Relaxed point defects in ZrTiN (Pmmn)

Each is one defect in a periodic cell, named by the atoms that it adds and removes. Nearby atoms may have rearranged, and its site needn't be the most stable one. Unless it was free, the lattice is the bulk crystal's, which may come from another functional.

One interstitial Si atom (N24SiTi24Zr24), relaxed in r2SCAN with the lattice free:
73
Lattice="0 -8.2412 -6.7302 0 -8.2413 6.7302 -9.5548 0 6.7302" pbc="T T T"
N -0.779 -7.263 -4.104
Ti -0.805 -9.318 -3.948
Ti -2.367 -7.214 -2.737
N -2.399 -9.279 -2.576
Zr -0.825 -13.395 -1.086
Zr -3.962 -9.274 -0.977
Zr -0.781 -9.25 -0.999
Zr -3.978 -5.154 -0.982
Zr -0.788 -5.154 -0.964
Zr -2.339 -15.429 0.974
Zr -2.339 -11.361 0.974
Zr -5.533 -11.329 0.958
Zr -5.585 -7.187 0.974
Zr -2.391 -7.22 0.958
Zr -2.391 -3.088 0.958
Zr -8.74 -7.609 1.061
N -3.935 -15.458 2.56
N -7.138 -11.345 2.556
N -3.935 -11.332 2.56
N -0.779 -11.285 2.626
N -7.145 -7.263 2.626
N -3.989 -7.217 2.56
N -0.786 -7.203 2.556
N -3.989 -3.091 2.56
N -0.786 -3.104 2.556
N -7.145 -3.044 2.626
Ti -7.13 -13.395 2.678
Ti -3.929 -13.395 2.728
Ti -3.962 -9.274 2.73
Ti -3.996 -5.154 2.728
Ti -0.794 -5.154 2.678
Ti -3.962 -1.033 2.73
Ti -0.733 -13.395 2.753
Ti -7.119 -9.318 2.782
Ti -0.805 -9.231 2.782
Ti -7.192 -5.154 2.753
Ti -8.74 -11.341 3.948
Ti -5.53 -15.446 3.956
Ti -5.53 -11.344 3.956
Ti -2.367 -11.335 3.993
Ti -8.74 -7.235 4.032
Ti -5.558 -7.214 3.993
Ti -2.395 -7.205 3.956
Ti -8.74 -3.073 4.032
Ti -5.558 -3.093 3.993
Ti -2.395 -3.102 3.956
N -8.74 -13.395 4.086
N -5.529 -13.395 4.083
N -2.395 -5.154 4.083
N -2.374 -13.395 4.162
N -8.74 -9.294 4.153
N -5.526 -9.279 4.154
N -2.399 -9.27 4.154
N -8.74 -5.154 4.166
N -5.551 -5.154 4.162
N -5.526 -1.028 4.154
Zr -7.099 -13.395 5.644
Zr -7.144 -9.25 5.732
Zr -0.781 -9.298 5.732
Zr -3.946 -5.154 5.749
Zr -7.144 -1.057 5.732
Zr -3.962 -9.274 5.754
Zr -7.136 -5.154 5.766
Si -8.74 -13.395 7.552
Zr -5.585 -11.361 7.704
Zr -8.74 -7.29 7.683
Zr -5.533 -7.22 7.688
Zr -8.74 -3.017 7.683
Zr -8.74 -10.94 7.791
N -7.138 -7.203 9.286
Ti -7.119 -9.231 9.512
Ti -8.74 -7.208 10.678
N -8.74 -9.255 10.883
